Triclinic ZrTiCl4Br4 from first principles

ZrTiCl4Br4 was modelled from HfCl2Br2 (P2/c; itself a constructed crystal) by replacing Hf by Zr, then making a 2 + 2 superlattice of Zr and Ti (001) planes (on the ordered crystal's own axes).

Structure relaxed by HSE06+D3 in the program VASP. Also run on that structure: the hybrid SCAN0 (VASP). Relaxed separately: r2SCAN+D3(BJ) (VASP).

Computing times, on virtual CPUs of a shared Intel Xeon server
Method | k-points | One run
HSE06+D3 (VASP) | 3×2×2 | 25 min on 16 CPUs
r2SCAN+D3(BJ) (VASP) | 4×3×2 | 5.4 min on 6 CPUs
SCAN0 (VASP) | 2×2×1 | 8.1 min on 8 CPUs
One run is the wall time to compute the 20-atom cell from scratch, at fixed geometry with those k-points, plus any analysis of its bands, orbitals and charges, which differs between methods. Semilocal runs correct the energies, forces and stresses of HSE06+D3 (VASP) for a coarse k-mesh, and a single run's time leaves them out.

The formation energy's elemental references include the Br2 molecule. HSE06+D3 (VASP): In tests on layered crystals, this functional mostly had a layer's own lattice within 1%, but put the layers 2 to 3% too far apart. SCAN0 is a global hybrid on the meta-GGA SCAN. SCAN0 typically makes a semiconductor's gap 0.7 eV too wide. The HSE06+D3 k-mesh is coarse, which can put its gap about 0.05 eV off.

data_ZrTiCl4Br4
_symmetry_space_group_name_H-M 'P-1'
_symmetry_Int_Tables_number 2
_cell_length_a 6.424
_cell_length_b 8.064
_cell_length_c 12.254
_cell_angle_alpha 90.13
_cell_angle_beta 103.94
_cell_angle_gamma 90.34
loop_
_atom_site_label
_atom_site_fract_x
_atom_site_fract_y
_atom_site_fract_z
Cl1 0.7803 0.0927 0.2657
Cl2 0.2079 0.903 0.2474
Cl3 0.2079 0.0956 0.4901
Cl4 0.221 0.0954 0.9919
Br1 0.2414 0.6671 0.4805
Br2 0.7389 0.3505 0.0196
Br3 0.2494 0.3338 0.7251
Br4 0.2619 0.3513 0.2382
Ti1 0.0035 0.1463 0.6216
Zr1 0.9982 0.1516 0.1289

Band gap (eV): HSE06+D3 gives 3.26, r2SCAN+D3(BJ) gives 2.25, SCAN0 gives 4.20
Formation energy (eV/atom): r2SCAN+D3(BJ) gives −1.846
Volume per atom (Å³): HSE06+D3 gives 30.80, r2SCAN+D3(BJ) gives 28.78

In HSE06+D3 the gap is nearly direct in this ordered cell; the valence edge is mainly Br p; the conduction edge is mainly Ti d. GLLB-SC in the program GPAW has no result, as it didn't converge within the allowed steps.